Relaxed structures: P4/mmm NbIr(110) on F-43m AlP(110)

4 cells of NbIr(110) on 3 of AlP(110), with [001] along [1-10]; the film is strained by +1.6% and +0.2% in the plane and −1.2% along its normal. The learned potential PET-MAD placed the film on the substrate, for up to three pairs of terminations. DFT then relaxed up to 6 Å on each side of the interface, with the rest of the substrate held and the rest of the film rigid, and the same atoms of each slab alone.

The interface (30 Al, 24 Ir, 24 Nb and 30 P atoms), relaxed in r2SCAN+rVV10:
108
Lattice="3.8633 0 0 0 16.3908 0 0 0 43.2" pbc="T T F"
P 3.858 1.223 6.885
P 3.858 6.686 6.885
P 3.858 12.15 6.885
Al 1.927 2.326 7.493
Al 1.927 7.79 7.493
Al 1.927 13.253 7.493
Al 3.863 0.003 8.908
Al 3.863 5.466 8.908
Al 3.863 10.93 8.908
P 1.93 4.099 9.002
P 1.93 9.562 9.002
P 1.93 15.026 9.002
P 0 1.342 10.901
Al 1.933 2.717 10.94
P 0 6.806 10.901
Al 1.933 8.181 10.94
P 0 12.269 10.901
Al 1.933 13.644 10.94
Al 0 0 12.848
P 1.932 4.098 12.848
Al 0 5.464 12.848
P 1.932 9.561 12.848
Al 0 10.927 12.848
P 1.932 15.025 12.848
P 0 1.366 14.779
Al 1.932 2.732 14.779
P 0 6.83 14.779
Al 1.932 8.195 14.779
P 0 12.293 14.779
Al 1.932 13.659 14.779
Al 0 0 16.711
P 1.932 4.098 16.711
Al 0 5.464 16.711
P 1.932 9.561 16.711
Al 0 10.927 16.711
P 1.932 15.025 16.711
P 0 1.366 18.642
Al 1.932 2.732 18.642
P 0 6.83 18.642
Al 1.932 8.195 18.642
P 0 12.293 18.642
Al 1.932 13.659 18.642
Al 3.806 5.411 20.542
P 1.923 9.579 20.544
Al 0.058 0.041 20.598
P 1.892 4.056 20.615
Al 0.019 10.935 20.55
P 1.997 15.056 20.608
P 3.576 6.79 22.415
Al 1.647 8.146 22.396
P 0.255 12.342 22.431
P 0.019 1.378 22.559
Al 2.216 13.704 22.552
Al 1.884 2.823 22.657
Al 0.005 10.867 24.227
P 2.001 9.45 24.313
Al 0.878 0.339 24.526
Al 3.183 6.154 24.644
P 1.206 3.982 24.735
P 2.774 14.723 24.71
Ir 1.095 2.11 26.334
Ir 1.197 6.115 26.261
Nb 3.083 8.352 26.326
Nb 2.949 12.566 26.312
Ir 0.942 14.522 26.254
Ir 1.115 10.435 26.36
Nb 2.903 0.175 26.507
Nb 3.092 4.021 26.469
Ir 1.157 8.246 28.232
Ir 1.026 0.048 28.314
Ir 1.125 4.205 28.334
Nb 3.076 6.247 28.337
Nb 3.044 10.331 28.287
Ir 1.028 12.402 28.25
Nb 3.018 2.141 28.433
Nb 2.941 14.371 28.373
Nb 2.992 0.087 30.296
Nb 3.033 4.209 30.312
Ir 1.113 6.248 30.31
Nb 3.04 8.273 30.303
Ir 1.093 10.31 30.289
Nb 2.996 12.333 30.301
Ir 1.05 14.41 30.321
Ir 1.082 2.135 30.358
Ir 1.087 0.083 32.311
Nb 3.019 2.135 32.322
Ir 1.087 4.181 32.311
Nb 3.019 6.232 32.322
Ir 1.087 8.279 32.311
Nb 3.019 10.33 32.322
Ir 1.087 12.376 32.311
Nb 3.019 14.428 32.322
Nb 3.022 0.085 34.317
Ir 1.087 2.132 34.343
Nb 3.022 4.183 34.317
Ir 1.087 6.23 34.343
Nb 3.022 8.28 34.317
Ir 1.087 10.328 34.343
Nb 3.022 12.378 34.317
Ir 1.087 14.425 34.343
Ir 1.09 0.084 36.236
Ir 1.09 4.181 36.236
Ir 1.09 8.279 36.236
Ir 1.09 12.377 36.236
Nb 3.024 2.134 36.33
Nb 3.024 6.232 36.33
Nb 3.024 10.33 36.33
Nb 3.024 14.427 36.33

The strained slab of P4/mmm NbIr(110) alone (24 Ir and 24 Nb atoms), relaxed in r2SCAN+rVV10:
48
Lattice="3.8633 0 0 0 16.3908 0 0 0 24" pbc="T T F"
Nb 3.242 0.021 7.002
Nb 3.245 4.286 7.001
Nb 3.241 8.224 7.003
Nb 3.243 12.478 7.003
Ir 0.868 2.153 7.138
Ir 0.875 10.35 7.14
Ir 1.049 6.254 7.162
Ir 1.051 14.447 7.162
Ir 1.081 0.114 9.041
Nb 2.937 2.154 8.987
Ir 1.08 4.194 9.04
Ir 1.08 8.31 9.041
Nb 2.939 10.35 8.989
Ir 1.081 12.39 9.041
Nb 2.989 6.252 9.066
Nb 2.99 14.447 9.067
Nb 3.042 0.115 11.028
Ir 1.07 2.155 11.029
Nb 3.042 4.195 11.028
Ir 1.086 6.252 11.033
Nb 3.041 8.31 11.027
Ir 1.071 10.35 11.03
Nb 3.042 12.39 11.027
Ir 1.086 14.448 11.034
Ir 1.091 0.105 13.018
Nb 3.023 2.156 13.03
Ir 1.091 4.203 13.018
Nb 3.023 6.254 13.03
Ir 1.091 8.3 13.018
Nb 3.023 10.352 13.03
Ir 1.091 12.398 13.018
Nb 3.023 14.449 13.03
Nb 3.027 0.107 15.024
Nb 3.027 4.204 15.024
Nb 3.027 8.302 15.024
Nb 3.027 12.4 15.024
Ir 1.092 2.154 15.051
Ir 1.092 6.252 15.051
Ir 1.092 10.349 15.051
Ir 1.092 14.447 15.051
Ir 1.095 0.105 16.943
Ir 1.095 4.203 16.943
Ir 1.095 8.301 16.943
Ir 1.095 12.399 16.943
Nb 3.028 2.156 17.038
Nb 3.028 6.254 17.038
Nb 3.028 10.351 17.038
Nb 3.028 14.449 17.038
